Relaxed crystal structures

Na2HgSe2 (I4/mmm), relaxed in r2SCAN+rVV10:
{"group": "I4/mmm", "cell": {"a": 4.204, "c": 16.246}, "sites": [["Na", "4e", 0, 0, 0.3345], ["Hg", "2a", 0, 0, 0], ["Se", "4e", 0, 0, 0.1494]]}
